Relaxed structures from a DFT study of these cases:
- solid Ga(acac)(Me)2; molecular crystal, 2 formula units per primitive cell, hypothetical packing copied from the In analogue
- gaseous Ga(acac)(Me)2; 2 formula units per primitive cell, hypothetical packing copied from the In analogue

They can include metastable forms, forms that only their symmetry keeps from distorting, and reference structures, such as a clean host or a free molecule. Many lattices were held, and may come from another functional.

The crystal (GaC7H13O2), relaxed in rev-vdW-DF2 with the lattice free:
{"group": "P-1", "cell": {"a": 7.66, "b": 8.301, "c": 8.317, "alpha": 98.22, "beta": 112.99, "gamma": 109.51}, "sites": [["C", "2i", 0.1843, 0.1516, 0.3799], ["C", "2i", 0.2167, 0.0056, 0.4582], ["C", "2i", 0.2244, 0.3415, 0.9613], ["C", "2i", 0.2271, 0.4704, 0.4472], ["C", "2i", 0.2522, 0.3224, 0.4997], ["C", "2i", 0.2849, 0.8234, 0.0575], ["C", "2i", 0.3067, 0.6436, 0.5939], ["Ga", "2i", 0.0213, 0.2632, 0.0547], ["H", "2i", 0.063, 0.8937, 0.4136], ["H", "2i", 0.1587, 0.3857, 0.8417], ["H", "2i", 0.173, 0.6719, 0.5858], ["H", "2i", 0.2609, 0.2298, 0.9197], ["H", "2i", 0.2992, 0.9493, 0.4009], ["H", "2i", 0.3046, 0.0532, 0.6092], ["H", "2i", 0.3305, 0.3417, 0.6468], ["H", "2i", 0.3343, 0.7983, 0.9523], ["H", "2i", 0.3368, 0.7535, 0.157], ["H", "2i", 0.3614, 0.9693, 0.1289], ["H", "2i", 0.3705, 0.4557, 0.0673], ["H", "2i", 0.3946, 0.6399, 0.7327], ["H", "2i", 0.4076, 0.755, 0.5678], ["O", "2i", 0.0928, 0.1058, 0.2023], ["O", "2i", 0.1363, 0.4703, 0.2802]]}

A free molecule (7 C, 1 Ga, 13 H and 2 O atoms), relaxed in rev-vdW-DF2:
23
pbc="F F F"
H 0.015 -2.748 -0.053
H 1.628 -2.879 -1.709
H 1.55 -1.519 -2.876
H 2.815 -1.536 -1.641
H -1.532 -1.645 2.815
H -1.597 -2.961 1.596
H -2.798 -1.628 1.58
H -2.032 3.036 -0.664
H -0.789 3.068 -1.939
H -1.839 1.638 -1.754
H 1.999 3.03 0.781
H 0.756 2.999 2.056
H 1.822 1.589 1.817
O 1.001 0.28 -1.023
O -1.004 0.23 1.032
C 0.009 -1.659 -0.032
C 0.88 -0.997 -0.915
C -0.869 -1.041 0.876
C 1.763 -1.798 -1.832
C -1.744 -1.886 1.761
C -1.298 2.423 -1.207
C 1.272 2.389 1.3
Ga -0.009 1.616 0.031
